Relaxed surfaces of TeB2O6 (P-1)

Miller indices refer to the conventional cell with roughly a = 4.6 Å, b = 4.6 Å, c = 5.2 Å, alpha = 82.0°, beta = 79.9°, gamma = 120.0°. A slab's termination, or an adsorbate's site, needn't be the most stable one. Unless it was free, the lattice is the bulk crystal's, which may come from another functional.

A (001) slab (6 B, 18 O and 3 Te atoms), relaxed in r2SCAN+D4:
27
Lattice="4.7304 0 0 2.3592 4.109 0 0 0 26.3723" pbc="T T F"
O 1.997 1.613 7.131
O 4.832 3.051 7.136
O 2.293 3.972 7.135
B 6.194 2.878 7.166
Te 1.471 0.144 8.242
O 3.012 0.416 9.341
B 3.839 1.51 9.335
O 5.199 1.34 9.352
O 3.304 2.78 9.36
O 1.4 0.009 12.089
O 3.466 1.755 12.068
B 2.93 3.024 12.095
O 6.299 3.193 12.079
Te 2.941 0.284 13.186
O 4.482 0.559 14.283
O 1.942 1.483 14.294
B 5.311 1.652 14.277
O 4.775 2.922 14.304
O 2.87 0.152 17.031
O 4.937 1.896 17.012
B 4.402 3.166 17.037
O 3.042 3.337 17.02
Te 4.411 0.424 18.13
O 1.218 0.705 19.237
O 3.409 1.626 19.236
B 2.047 1.798 19.207
O 6.244 3.063 19.241
